Relaxed crystal structures

Tl2HfF6 (C2/c), relaxed in r2SCAN+rVV10:
{"group": "C2/c", "cell": {"a": 6.868, "b": 11.635, "c": 6.921, "beta": 92.48}, "sites": [["Hf", "4e", 0, 0.0437, 0.25], ["Tl", "8f", 0.0213, 0.3441, 0.0004], ["F", "8f", 0.038, 0.0955, 0.9559], ["F", "8f", 0.1797, 0.1856, 0.29], ["F", "8f", 0.2771, -0.0171, 0.2198]]}

Hg2HfF6 (C2/c), relaxed in r2SCAN+rVV10:
{"group": "C2/c", "cell": {"a": 8.936, "b": 8.928, "c": 7.153, "beta": 100.93}, "sites": [["Hf", "4e", 0, 0.017, 0.25], ["Hg", "8f", -0.1157, 0.4333, 0.0419], ["F", "8f", 0.0672, 0.1152, 0.9905], ["F", "8f", 0.1532, 0.18, 0.3537], ["F", "8f", 0.2057, -0.0791, 0.2269]]}

Ce2HfO6 (I4/mmm), relaxed in r2SCAN+rVV10:
{"group": "I4/mmm", "cell": {"a": 3.737, "c": 15.972}, "sites": [["Ce", "4e", 0, 0, 0.3362], ["Hf", "2a", 0, 0, 0], ["O", "4d", 0, 0.5, 0.25], ["O", "8g", 0, 0.5, 0.0771]]}
